Relaxed structures from a DFT study of Ti substituting for Si at the (131) twin boundary in C54 TiSi2

They can include metastable forms and reference structures, such as a clean host or a free molecule. Learned potentials proposed many of the starting structures, and made any amorphous part.

A periodic cell (Si95Ti49), relaxed in r2SCAN with the first 24 atoms held:
144
Lattice="6.2638 7.4844 0 -3.5063 7.4844 0 0 0 27.4326" pbc="T T T"
Ti 1.402 2.964 0.413
Si 0.336 5.353 0.404
Si -0.906 8.06 0.448
Si 3.979 8.061 0.448
Ti 2.78 10.448 0.413
Si 1.715 12.837 0.404
Si 0.205 0.773 0.925
Si 1.583 8.257 0.925
Ti -2.142 5.871 0.962
Ti 2.743 5.87 0.962
Si -1.057 3.393 1.124
Si 0.322 10.877 1.124
Si 1.327 4.375 25.55
Ti 0.109 6.912 25.626
Ti 4.994 6.912 25.626
Si 2.706 11.86 25.55
Si -0.995 9.371 25.68
Si 3.89 9.371 25.68
Si -2.344 6.435 25.895
Si 2.541 6.435 25.895
Si 0.037 1.687 26.008
Si 1.417 9.171 26.008
Ti -1.098 4.062 26.09
Ti 0.281 11.545 26.09
Ti 0.263 6.975 2.62
Ti 5.149 6.975 2.62
Si 1.462 4.503 2.728
Si -0.912 9.433 2.666
Si 3.974 9.433 2.665
Si 2.844 11.988 2.731
Ti 0.163 2.379 3.219
Si -0.981 4.837 3.218
Si 3.903 4.836 3.215
Ti 1.542 9.864 3.217
Si -2.182 7.371 3.281
Si 2.701 7.371 3.279
Si 1.455 5.999 4.949
Ti 2.629 3.524 4.975
Si 0.303 8.528 4.996
Si 5.187 8.526 4.997
Ti 4.01 11.011 4.978
Si 2.835 13.486 4.954
Si 0.191 3.912 5.549
Ti -0.985 6.396 5.519
Ti 3.897 6.394 5.512
Si -2.143 8.864 5.487
Si 2.744 8.868 5.482
Si 1.568 11.399 5.544
Si -1.065 2.517 7.2
Ti -3.399 7.53 7.244
Ti 1.484 7.524 7.225
Si 0.311 9.997 7.193
Si 2.65 5.048 7.265
Si -2.233 5.058 7.279
Ti 1.376 2.912 7.797
Si 0.212 5.403 7.777
Si -0.955 7.918 7.837
Si 3.921 7.922 7.828
Ti 2.755 10.403 7.79
Si 1.583 12.889 7.77
Si 0.117 1.572 9.535
Ti -1.051 4.053 9.496
Si -2.218 6.528 9.504
Si 2.658 6.52 9.469
Si 1.491 9.053 9.516
Ti 0.317 11.551 9.5
Si -0.949 9.426 10.044
Si 3.947 9.421 10.032
Si 1.386 4.451 10.127
Ti 5.11 6.925 10.124
Si 2.776 11.916 10.089
Ti 0.216 6.93 10.163
Ti 2.739 8.037 11.725
Si 1.48 10.579 11.723
Si 0.075 3.083 11.761
Si 3.861 5.526 11.807
Ti -2.138 8.063 11.805
Si -1.105 5.568 11.922
Si 1.33 5.866 12.274
Si 5.186 8.475 12.324
Si 0.328 8.58 12.294
Ti 2.5 3.448 12.398
Ti 3.878 10.878 12.4
Si 2.766 13.323 12.373
Si 0.874 2.024 14.018
Si 2.28 9.224 14.015
Ti -0.034 4.519 14.108
Ti 3.096 6.407 14.103
Si -1.487 6.926 14.125
Ti 1.394 11.815 14.098
Si 0.774 6.809 14.846
Ti 4.75 9.017 14.771
Ti -0.179 9.11 14.756
Si 2.254 14.124 14.765
Si 2.397 3.974 14.887
Si 3.801 11.48 14.879
Si -0.138 2.98 16.445
Si -1.263 5.534 16.355
Ti -2.491 7.972 16.363
Ti 2.406 7.967 16.441
Si 3.687 5.506 16.47
Si 1.247 10.418 16.473
Ti 1.197 5.136 16.916
Si 4.884 7.586 17.049
Si -1.21 10.119 16.977
Si 3.69 10.102 16.974
Ti 2.579 12.543 16.989
Si -0.047 7.618 17.081
Si -0.092 1.488 18.691
Ti -1.273 3.956 18.715
Si -2.445 6.434 18.745
Si 2.453 6.43 18.748
Si 1.289 8.974 18.71
Ti 0.117 11.441 18.711
Si 0.011 6.101 19.238
Si 1.176 3.586 19.294
Si 4.897 6.09 19.268
Ti -1.161 8.573 19.294
Ti 3.735 8.573 19.289
Si 2.555 11.053 19.316
Si 2.471 4.972 20.944
Si 3.845 12.463 20.942
Ti 1.292 7.445 20.992
Ti 6.18 7.453 20.994
Si 0.13 9.919 21.032
Si 5.014 9.926 21.026
Si 1.197 2.102 21.533
Si 2.58 9.576 21.537
Ti 0.031 4.582 21.56
Si -1.146 7.056 21.601
Si 3.74 7.052 21.602
Ti 1.411 12.059 21.573
Ti 2.487 3.453 23.252
Si 1.332 5.938 23.285
Si 0.139 8.457 23.255
Si 5.024 8.458 23.256
Ti 3.865 10.938 23.252
Si 2.713 13.425 23.285
Si 0.041 3.069 23.845
Si -1.096 5.585 23.782
Si 3.789 5.585 23.78
Si 1.42 10.552 23.847
Ti -2.296 8.082 23.873
Ti 2.589 8.08 23.874

A periodic cell (Si95Ti49), relaxed in r2SCAN with the first 24 atoms held:
144
Lattice="6.2638 7.4844 0 -3.5063 7.4844 0 0 0 27.4326" pbc="T T T"
Ti 1.402 2.964 0.413
Si 0.336 5.353 0.404
Si -0.906 8.06 0.448
Si 3.979 8.061 0.448
Ti 2.78 10.448 0.413
Si 1.715 12.837 0.404
Si 0.205 0.773 0.925
Si 1.583 8.257 0.925
Ti -2.142 5.871 0.962
Ti 2.743 5.87 0.962
Si -1.057 3.393 1.124
Si 0.322 10.877 1.124
Si 1.327 4.375 25.55
Ti 0.109 6.912 25.626
Ti 4.994 6.912 25.626
Si 2.706 11.86 25.55
Si -0.995 9.371 25.68
Si 3.89 9.371 25.68
Si -2.344 6.435 25.895
Si 2.541 6.435 25.895
Si 0.037 1.687 26.008
Si 1.417 9.171 26.008
Ti -1.098 4.062 26.09
Ti 0.281 11.545 26.09
Ti 0.276 6.975 2.622
Ti 5.161 6.974 2.62
Si 1.476 4.503 2.731
Si -0.899 9.433 2.667
Si 3.986 9.432 2.667
Si 2.855 11.986 2.729
Ti 0.177 2.38 3.215
Si -0.968 4.838 3.213
Si 3.918 4.838 3.214
Ti 1.555 9.863 3.214
Si -2.17 7.372 3.277
Si 2.716 7.37 3.278
Ti 2.657 3.525 4.972
Si 1.48 6.001 4.955
Si 0.328 8.527 4.995
Si 5.211 8.531 4.995
Ti 4.035 11.013 4.978
Si 2.859 13.49 4.955
Si 0.218 3.913 5.541
Ti -0.961 6.399 5.511
Ti 3.924 6.4 5.51
Si -2.115 8.871 5.48
Si 2.771 8.871 5.483
Si 1.593 11.399 5.54
Si -1.024 2.514 7.196
Ti -3.359 7.534 7.231
Ti 1.524 7.529 7.237
Si 0.347 9.995 7.191
Si -2.191 5.058 7.272
Si 2.69 5.061 7.265
Ti 1.419 2.931 7.806
Si 0.257 5.411 7.776
Si -0.919 7.911 7.838
Si 3.965 7.917 7.83
Ti 2.794 10.405 7.783
Si 1.627 12.898 7.761
Si 0.179 1.581 9.526
Ti -1.002 4.063 9.486
Si -2.176 6.529 9.504
Si 1.545 9.046 9.517
Ti 0.374 11.524 9.459
Si 2.712 6.535 9.573
Si -0.885 9.41 10.036
Si 4.015 9.43 9.998
Si 1.446 4.477 10.133
Ti 0.241 6.919 10.125
Ti 5.181 6.943 10.122
Si 2.821 11.928 10.082
Si 1.523 10.578 11.704
Si 0.132 3.232 11.794
Si 3.893 5.524 11.757
Ti -2.045 8.052 11.821
Ti 2.902 8.117 11.774
Si -1.036 5.552 11.953
Si 0.462 8.474 12.284
Si 5.324 8.574 12.267
Si 2.783 13.307 12.327
Ti 2.594 3.317 12.357
Ti 3.902 10.88 12.37
Ti 1.551 5.861 12.541
Si 0.887 1.999 14.042
Si 2.262 9.472 14.019
Si -1.352 6.845 14.148
Si 3.375 6.923 14.135
Ti 1.248 11.962 14.082
Ti -0.169 4.425 14.184
Ti -0.149 9.045 14.739
Ti 4.727 9.045 14.742
Si 2.377 14.145 14.686
Si 2.284 4.102 14.786
Si 1.003 6.59 14.911
Si 3.671 11.482 14.862
Si -1.313 5.496 16.387
Si 3.554 5.507 16.363
Ti -2.508 7.95 16.364
Ti 2.386 7.984 16.426
Si 1.189 10.44 16.442
Si -0.189 2.93 16.473
Ti 1.117 5.055 17.022
Si -1.242 10.09 16.963
Si 3.645 10.115 16.977
Ti 2.49 12.571 16.955
Si -0.061 7.567 17.077
Si 4.833 7.562 17.051
Si -0.135 1.467 18.694
Ti -1.309 3.941 18.725
Si -2.484 6.42 18.738
Si 2.405 6.428 18.748
Si 1.241 8.97 18.7
Ti 0.063 11.433 18.706
Si 4.855 6.092 19.245
Si 1.136 3.557 19.316
Si -0.035 6.089 19.26
Ti -1.198 8.565 19.287
Ti 3.689 8.571 19.281
Si 2.508 11.055 19.305
Si 2.438 4.971 20.942
Si 3.818 12.459 20.941
Ti 1.264 7.446 20.994
Ti 6.149 7.44 20.994
Si 0.1 9.918 21.023
Si 4.984 9.911 21.027
Si 1.172 2.089 21.539
Si 2.551 9.582 21.534
Ti 0.002 4.571 21.57
Si -1.174 7.051 21.603
Si 3.711 7.053 21.599
Ti 1.381 12.061 21.566
Ti 2.472 3.45 23.251
Si 1.318 5.935 23.282
Si 0.124 8.454 23.254
Si 5.008 8.454 23.253
Ti 3.851 10.935 23.251
Si 2.696 13.42 23.283
Si 0.028 3.065 23.848
Si -1.109 5.583 23.784
Si 3.776 5.585 23.782
Si 1.407 10.55 23.846
Ti -2.31 8.078 23.877
Ti 2.574 8.079 23.877

A periodic cell (Si95Ti49), relaxed in r2SCAN with the first 24 atoms held:
144
Lattice="6.2638 7.4844 0 -3.5063 7.4844 0 0 0 27.4326" pbc="T T T"
Ti 1.402 2.964 0.413
Si 0.336 5.353 0.404
Si -0.906 8.06 0.448
Si 3.979 8.061 0.448
Ti 2.78 10.448 0.413
Si 1.715 12.837 0.404
Si 0.205 0.773 0.925
Si 1.583 8.257 0.925
Ti -2.142 5.871 0.962
Ti 2.743 5.87 0.962
Si -1.057 3.393 1.124
Si 0.322 10.877 1.124
Si 1.327 4.375 25.55
Ti 0.109 6.912 25.626
Ti 4.994 6.912 25.626
Si 2.706 11.86 25.55
Si -0.995 9.371 25.68
Si 3.89 9.371 25.68
Si -2.344 6.435 25.895
Si 2.541 6.435 25.895
Si 0.037 1.687 26.008
Si 1.417 9.171 26.008
Ti -1.098 4.062 26.09
Ti 0.281 11.545 26.09
Ti 0.238 6.959 2.618
Ti 5.123 6.96 2.618
Si 1.44 4.487 2.725
Si -0.936 9.417 2.66
Si 3.95 9.418 2.66
Si 2.818 11.97 2.724
Ti 0.135 2.358 3.232
Si -1.012 4.816 3.233
Si 3.873 4.815 3.231
Ti 1.514 9.842 3.23
Si 2.674 7.349 3.293
Si -2.212 7.35 3.295
Ti 2.576 3.486 4.98
Si 1.4 5.961 4.958
Si 0.246 8.489 5
Si 5.132 8.489 5.002
Ti 3.956 10.971 4.982
Si 2.779 13.447 4.959
Ti -1.045 6.35 5.536
Ti 3.84 6.351 5.533
Si -2.202 8.823 5.506
Si 2.683 8.822 5.503
Si 0.135 3.868 5.568
Si 1.512 11.353 5.564
Si -1.15 2.457 7.211
Si 0.225 9.94 7.207
Si -2.316 4.989 7.285
Si 2.568 4.997 7.285
Ti -3.481 7.469 7.255
Ti 1.403 7.471 7.255
Ti 1.288 2.852 7.832
Si 0.119 5.337 7.803
Ti 2.667 10.33 7.82
Si 1.501 12.814 7.784
Si -1.043 7.86 7.862
Si 3.843 7.86 7.862
Ti -1.156 3.966 9.53
Si 2.552 6.445 9.515
Si -2.323 6.452 9.514
Ti 0.219 11.46 9.509
Si -0.003 1.489 9.564
Si 1.379 8.977 9.556
Si 1.283 4.343 10.134
Ti 0.112 6.838 10.139
Ti 4.992 6.829 10.107
Si -1.078 9.328 10.065
Si 3.814 9.321 10.07
Si 2.662 11.844 10.105
Si 1.386 10.53 11.829
Si 0.003 2.968 11.879
Si -1.165 5.521 11.908
Si 3.695 5.547 11.902
Ti -2.3 7.974 11.89
Ti 2.566 8.009 11.893
Si 0.142 8.484 12.191
Si 2.643 13.252 12.218
Si 1.295 5.753 12.268
Si 5.031 8.331 12.278
Ti 2.426 3.375 12.405
Ti 3.822 10.873 12.374
Ti -0.027 4.509 14.128
Si 3.727 6.932 14.123
Si -1.086 6.991 14.114
Si 2.427 9.615 14.129
Ti 1.303 11.975 14.08
Si 1.055 2.022 14.178
Si 1.251 6.742 14.589
Ti 2.753 14.206 14.629
Ti 0.078 9.161 14.709
Ti 4.882 9.201 14.706
Si 2.412 4.121 14.842
Si 3.758 11.62 14.852
Si -1.223 5.643 16.32
Si 3.745 5.579 16.331
Ti 2.543 8.039 16.343
Ti -2.276 8.107 16.44
Si -0.027 3.032 16.479
Si 1.343 10.512 16.471
Ti 1.252 5.176 16.933
Si 5.028 7.626 16.947
Si 3.797 10.185 16.944
Si 0.135 7.656 17.016
Si -1.071 10.225 16.974
Ti 2.642 12.612 17.025
Si -0.018 1.544 18.684
Ti -1.195 4.028 18.703
Si 2.522 6.489 18.732
Si 1.376 9.023 18.7
Ti 0.199 11.512 18.721
Si -2.354 6.502 18.762
Si 0.089 6.163 19.219
Si 4.969 6.176 19.221
Si 1.25 3.635 19.29
Ti -1.071 8.641 19.253
Ti 3.812 8.623 19.25
Si 2.637 11.107 19.301
Si 2.522 5.024 20.936
Si 3.9 12.503 20.943
Ti 1.348 7.489 20.989
Ti 6.228 7.494 20.994
Si 0.183 9.964 21.026
Si 5.06 9.965 21.021
Si 1.245 2.137 21.513
Si 2.625 9.612 21.529
Ti 0.081 4.619 21.55
Si -1.096 7.097 21.58
Si 3.789 7.095 21.586
Ti 1.462 12.101 21.552
Ti 2.512 3.477 23.247
Si 1.359 5.963 23.282
Si 0.165 8.481 23.251
Si 5.049 8.482 23.252
Ti 3.891 10.96 23.251
Si 2.739 13.447 23.285
Si 0.066 3.085 23.836
Si -1.073 5.603 23.771
Si 3.811 5.603 23.772
Si 1.443 10.57 23.838
Ti -2.272 8.098 23.865
Ti 2.612 8.098 23.867

A periodic cell (Si95Ti49), relaxed in r2SCAN with the first 24 atoms held:
144
Lattice="6.2638 7.4844 0 -3.5063 7.4844 0 0 0 27.4326" pbc="T T T"
Ti 1.402 2.964 0.413
Si 0.336 5.353 0.404
Si -0.906 8.06 0.448
Si 3.979 8.061 0.448
Ti 2.78 10.448 0.413
Si 1.715 12.837 0.404
Si 0.205 0.773 0.925
Si 1.583 8.257 0.925
Ti -2.142 5.871 0.962
Ti 2.743 5.87 0.962
Si -1.057 3.393 1.124
Si 0.322 10.877 1.124
Si 1.327 4.375 25.55
Ti 0.109 6.912 25.626
Ti 4.994 6.912 25.626
Si 2.706 11.86 25.55
Si -0.995 9.371 25.68
Si 3.89 9.371 25.68
Si -2.344 6.435 25.895
Si 2.541 6.435 25.895
Si 0.037 1.687 26.008
Si 1.417 9.171 26.008
Ti -1.098 4.062 26.09
Ti 0.281 11.545 26.09
Ti 0.259 6.972 2.622
Ti 5.143 6.972 2.621
Si 1.461 4.499 2.731
Si -0.916 9.43 2.666
Si 3.968 9.431 2.667
Si 2.838 11.985 2.73
Ti 0.157 2.375 3.224
Si -0.987 4.832 3.22
Si 3.898 4.833 3.226
Ti 1.536 9.86 3.226
Si -2.189 7.367 3.285
Si 2.697 7.366 3.288
Ti 2.621 3.519 4.987
Si 1.444 5.994 4.96
Si 0.291 8.52 5.005
Si 5.174 8.519 5.001
Ti 3.999 11 4.977
Si 2.821 13.474 4.952
Ti -1 6.383 5.52
Ti 3.885 6.388 5.53
Si -2.154 8.856 5.489
Si 2.729 8.859 5.498
Si 0.177 3.905 5.553
Si 1.56 11.388 5.562
Si -1.09 2.502 7.198
Ti -3.414 7.511 7.243
Si 0.296 9.99 7.209
Si -2.256 5.033 7.268
Si 2.631 5.051 7.296
Ti 1.469 7.516 7.252
Ti 1.354 2.908 7.799
Si 0.182 5.387 7.784
Si -0.979 7.905 7.834
Ti 2.737 10.385 7.822
Si 1.573 12.873 7.79
Si 3.913 7.911 7.852
Si 0.079 1.558 9.536
Ti -1.071 4.016 9.524
Si -2.237 6.486 9.47
Si 2.65 6.533 9.519
Ti 0.306 11.53 9.515
Si 1.467 9.033 9.551
Si -0.973 9.415 10.006
Si 1.372 4.434 10.106
Si 3.908 9.376 10.071
Si 2.759 11.898 10.115
Ti 0.193 6.902 10.157
Ti 5.098 6.908 10.165
Ti -2.172 7.975 11.701
Si 0.136 3.054 11.77
Si 1.484 10.609 11.822
Si -1.09 5.578 11.948
Si 3.794 5.598 11.938
Ti 2.704 8.071 11.908
Si 0.237 8.585 12.193
Ti 2.547 3.448 12.326
Si 1.381 5.805 12.307
Si 5.205 8.46 12.34
Si 2.757 13.261 12.3
Ti 3.913 10.88 12.405
Ti 0.902 1.833 14.025
Ti -0.058 4.527 14.115
Si -1.266 6.972 14.137
Si 2.359 9.626 14.106
Ti 1.347 12.04 14.124
Si 3.584 6.871 14.161
Si 2.502 14.283 14.636
Si 1.124 6.693 14.674
Ti 0.047 9.105 14.729
Si 2.386 4.008 14.811
Ti 4.702 9.079 14.773
Si 3.771 11.565 14.861
Ti 2.459 8.005 16.344
Si -0.069 2.946 16.363
Si -1.224 5.536 16.353
Si 3.625 5.507 16.357
Ti -2.42 7.932 16.46
Si 1.274 10.504 16.463
Si -1.166 10.113 16.914
Ti 2.579 12.632 16.948
Ti 1.196 5.097 16.962
Si 0.05 7.589 17.041
Si 3.725 10.153 16.965
Si 4.885 7.58 17.052
Si -0.084 1.509 18.675
Ti -1.236 3.972 18.706
Si 2.461 6.452 18.725
Si 1.309 8.993 18.689
Ti 0.125 11.453 18.71
Si -2.419 6.441 18.75
Si 0.029 6.111 19.237
Si 4.906 6.115 19.239
Si 1.195 3.583 19.3
Ti -1.135 8.591 19.256
Ti 3.745 8.592 19.276
Si 2.579 11.085 19.3
Si 2.48 4.989 20.932
Ti 1.306 7.461 20.986
Ti 6.189 7.458 20.991
Si 0.141 9.931 21.017
Si 5.026 9.932 21.021
Si 3.86 12.47 20.952
Si 1.211 2.106 21.521
Si 2.589 9.592 21.526
Ti 0.043 4.588 21.558
Si -1.134 7.067 21.589
Si 3.749 7.064 21.592
Ti 1.42 12.072 21.561
Ti 2.492 3.457 23.247
Si 1.34 5.946 23.278
Si 0.145 8.462 23.251
Si 5.028 8.464 23.25
Ti 3.871 10.943 23.25
Si 2.718 13.428 23.286
Si 0.048 3.072 23.841
Si -1.09 5.589 23.777
Si 3.793 5.589 23.778
Si 1.425 10.556 23.841
Ti -2.291 8.085 23.87
Ti 2.594 8.085 23.871

A periodic cell (Si95Ti49), relaxed in r2SCAN with the first 24 atoms held:
144
Lattice="6.2638 7.4844 0 -3.5063 7.4844 0 0 0 27.4326" pbc="T T T"
Ti 1.402 2.964 0.413
Si 0.336 5.353 0.404
Si -0.906 8.06 0.448
Si 3.979 8.061 0.448
Ti 2.78 10.448 0.413
Si 1.715 12.837 0.404
Si 0.205 0.773 0.925
Si 1.583 8.257 0.925
Ti -2.142 5.871 0.962
Ti 2.743 5.87 0.962
Si -1.057 3.393 1.124
Si 0.322 10.877 1.124
Si 1.327 4.375 25.55
Ti 0.109 6.912 25.626
Ti 4.994 6.912 25.626
Si 2.706 11.86 25.55
Si -0.995 9.371 25.68
Si 3.89 9.371 25.68
Si -2.344 6.435 25.895
Si 2.541 6.435 25.895
Si 0.037 1.687 26.008
Si 1.417 9.171 26.008
Ti -1.098 4.062 26.09
Ti 0.281 11.545 26.09
Ti 0.246 6.969 2.621
Ti 5.131 6.969 2.622
Si 1.448 4.497 2.73
Si -0.927 9.427 2.664
Si 3.957 9.427 2.664
Si 2.826 11.981 2.729
Ti 0.144 2.37 3.23
Si -1.002 4.827 3.229
Si 3.883 4.826 3.229
Ti 1.523 9.855 3.232
Si -2.202 7.362 3.293
Si 2.683 7.363 3.294
Ti 2.595 3.51 4.987
Si 1.417 5.985 4.963
Si 0.264 8.512 5.007
Si 5.149 8.513 5.006
Ti 3.973 10.994 4.985
Si 2.795 13.469 4.962
Ti -1.028 6.375 5.532
Ti 3.858 6.376 5.535
Si -2.183 8.846 5.5
Si 2.701 8.848 5.505
Si 0.152 3.894 5.564
Si 1.532 11.378 5.567
Si -1.127 2.488 7.207
Si 0.256 9.971 7.208
Si -2.291 5.028 7.29
Si 2.595 5.031 7.295
Ti -3.454 7.503 7.257
Ti 1.432 7.502 7.261
Ti 1.315 2.887 7.821
Si 0.147 5.373 7.791
Ti 2.694 10.371 7.832
Si 1.528 12.857 7.797
Si -1.014 7.891 7.856
Si 3.873 7.894 7.864
Si 0.023 1.529 9.546
Ti -1.127 4.017 9.515
Si -2.286 6.5 9.523
Si 2.6 6.501 9.524
Ti 0.257 11.502 9.52
Si 1.404 9.01 9.556
Si -1.041 9.374 10.041
Si 1.321 4.411 10.108
Ti 0.151 6.872 10.146
Ti 5.037 6.875 10.15
Si 3.84 9.367 10.063
Si 2.703 11.899 10.127
Si 0.047 3.102 11.8
Si 1.434 10.568 11.813
Ti 2.654 8.034 11.946
Ti -2.228 8.057 11.875
Si -1.141 5.588 11.951
Si 3.757 5.572 11.953
Si 0.218 8.51 12.182
Si 5.117 8.527 12.177
Ti 2.475 3.393 12.341
Si 1.339 5.776 12.311
Si 2.719 13.301 12.326
Ti 3.857 10.895 12.373
Si 1.032 2.119 14.089
Ti -0.069 4.503 14.102
Si -1.246 6.905 14.141
Si 2.42 9.605 14.127
Ti 1.344 11.961 14.092
Si 3.66 6.854 14.19
Si 1.158 6.656 14.71
Ti 0.019 9.076 14.688
Ti 4.894 9.074 14.673
Si 2.385 4.099 14.774
Si 3.8 11.548 14.843
Si 2.486 14.124 14.786
Si -1.209 5.565 16.34
Ti -2.341 8.039 16.321
Si -0.075 2.986 16.409
Ti 2.5 8.045 16.352
Si 1.332 10.508 16.443
Ti 3.677 5.476 16.478
Ti 1.138 5.106 16.949
Si -1.104 10.227 16.929
Si 0.065 7.603 17.029
Si 5.01 7.63 17.014
Si 3.783 10.135 16.961
Ti 2.699 12.597 16.986
Si -0.034 1.507 18.669
Ti -1.213 3.992 18.69
Si 2.482 6.442 18.684
Si -2.378 6.496 18.732
Si 1.358 8.977 18.669
Ti 0.168 11.408 18.78
Si 0.059 6.134 19.225
Si 4.935 6.109 19.153
Si 1.211 3.6 19.3
Ti -1.091 8.625 19.25
Ti 3.794 8.589 19.264
Si 2.627 11.059 19.305
Si 2.495 5.007 20.931
Si 3.885 12.492 20.924
Ti 1.334 7.461 20.98
Ti 6.203 7.465 20.967
Si 0.167 9.926 21.039
Si 5.047 9.944 21.011
Si 1.228 2.112 21.516
Si 2.614 9.59 21.519
Ti 1.443 12.083 21.536
Ti 0.06 4.601 21.554
Si -1.114 7.087 21.588
Si 3.773 7.07 21.594
Ti 2.501 3.46 23.245
Si 5.043 8.467 23.245
Ti 3.883 10.948 23.244
Si 1.349 5.949 23.282
Si 0.157 8.463 23.262
Si 2.729 13.434 23.273
Si 0.056 3.075 23.839
Si -1.085 5.595 23.774
Si 3.803 5.591 23.769
Si 1.437 10.56 23.835
Ti -2.281 8.088 23.869
Ti 2.607 8.086 23.867

A periodic cell (Si95Ti49), relaxed in r2SCAN with the first 24 atoms held:
144
Lattice="6.2638 7.4844 0 -3.5063 7.4844 0 0 0 27.4326" pbc="T T T"
Ti 1.402 2.964 0.413
Si 0.336 5.353 0.404
Si -0.906 8.06 0.448
Si 3.979 8.061 0.448
Ti 2.78 10.448 0.413
Si 1.715 12.837 0.404
Si 0.205 0.773 0.925
Si 1.583 8.257 0.925
Ti -2.142 5.871 0.962
Ti 2.743 5.87 0.962
Si -1.057 3.393 1.124
Si 0.322 10.877 1.124
Si 1.327 4.375 25.55
Ti 0.109 6.912 25.626
Ti 4.994 6.912 25.626
Si 2.706 11.86 25.55
Si -0.995 9.371 25.68
Si 3.89 9.371 25.68
Si -2.344 6.435 25.895
Si 2.541 6.435 25.895
Si 0.037 1.687 26.008
Si 1.417 9.171 26.008
Ti -1.098 4.062 26.09
Ti 0.281 11.545 26.09
Ti 0.239 6.968 2.62
Ti 5.125 6.968 2.62
Si 1.442 4.497 2.728
Si -0.934 9.426 2.663
Si 3.951 9.426 2.663
Si 2.82 11.98 2.728
Ti 0.137 2.369 3.231
Si -1.01 4.825 3.23
Si 3.875 4.824 3.229
Ti 1.516 9.853 3.232
Si -2.209 7.361 3.294
Si 2.676 7.361 3.293
Ti 2.581 3.508 4.984
Si 1.403 5.983 4.96
Si 0.25 8.512 5.005
Si 5.136 8.511 5.006
Ti 3.96 10.992 4.985
Si 2.783 13.467 4.961
Ti -1.041 6.373 5.536
Ti 3.844 6.372 5.531
Si -2.198 8.845 5.504
Si 2.687 8.843 5.502
Si 0.139 3.891 5.567
Si 1.518 11.375 5.564
Si -1.144 2.486 7.207
Si 0.232 9.97 7.204
Si -2.311 5.026 7.291
Si 2.573 5.026 7.288
Ti -3.474 7.499 7.26
Ti 1.409 7.499 7.259
Ti 1.294 2.883 7.831
Si 0.127 5.367 7.797
Ti 2.672 10.366 7.823
Si 1.504 12.852 7.791
Si -1.034 7.895 7.864
Si 3.85 7.89 7.858
Ti -1.148 4.011 9.525
Si -2.31 6.495 9.52
Si 2.571 6.493 9.52
Ti 0.226 11.497 9.518
Si -0.003 1.526 9.56
Si 1.375 9.014 9.552
Si 3.808 9.365 10.043
Si 1.295 4.403 10.12
Ti 0.126 6.871 10.14
Ti 5.007 6.867 10.129
Si -1.078 9.366 10.058
Si 2.672 11.885 10.104
Si 0.023 3.084 11.834
Si 1.394 10.578 11.822
Si 3.715 5.592 11.949
Ti -2.273 8.059 11.941
Ti 2.608 8.061 11.905
Si -1.163 5.593 11.954
Si 0.175 8.517 12.162
Si 5.056 8.499 12.152
Si 1.311 5.79 12.287
Si 2.683 13.271 12.26
Ti 2.441 3.421 12.387
Ti 3.824 10.902 12.355
Ti -0.045 4.506 14.101
Si -1.231 6.868 14.143
Si 2.41 9.614 14.128
Ti 1.329 11.998 14.093
Si 1.053 2.135 14.222
Si 3.617 6.889 14.153
Ti 0.013 9.073 14.637
Ti 4.86 9.076 14.626
Si 2.493 14.168 14.584
Si 1.15 6.671 14.652
Si 3.786 11.578 14.805
Si 2.434 4.006 14.911
Ti -2.461 7.906 16.26
Ti 2.481 7.979 16.331
Si -0.111 2.969 16.381
Si -1.217 5.499 16.356
Si 3.67 5.48 16.402
Si 1.296 10.512 16.418
Si 3.742 10.138 16.915
Ti 2.619 12.607 16.931
Ti 1.199 5.137 16.957
Si 0.009 7.577 17.005
Si 4.91 7.603 16.978
Ti -1.151 9.99 17.099
Si 0.02 1.494 18.594
Si 1.289 9.034 18.631
Ti -1.197 3.951 18.697
Si -2.383 6.409 18.735
Si 2.507 6.466 18.737
Ti 0.229 11.53 18.734
Si 0.075 6.106 19.209
Si 4.966 6.162 19.218
Ti 3.795 8.619 19.22
Si 1.284 3.586 19.291
Si 2.636 11.082 19.271
Ti -1.095 8.523 19.361
Si 2.521 5.014 20.933
Si 3.905 12.473 20.928
Ti 1.33 7.478 20.971
Ti 6.235 7.477 20.971
Si 5.061 9.928 21.017
Si 0.184 9.954 21.038
Si 1.243 2.126 21.522
Ti 0.082 4.587 21.539
Si 2.627 9.602 21.504
Ti 1.462 12.091 21.547
Si -1.1 7.054 21.613
Si 3.785 7.091 21.576
Si 5.05 8.471 23.245
Ti 3.89 10.944 23.241
Ti 2.51 3.47 23.252
Si 1.353 5.952 23.277
Si 0.163 8.471 23.252
Si 2.742 13.437 23.276
Si 0.065 3.074 23.84
Si -1.076 5.581 23.786
Si 3.809 5.598 23.768
Si 1.445 10.562 23.835
Ti -2.272 8.085 23.872
Ti 2.611 8.089 23.867
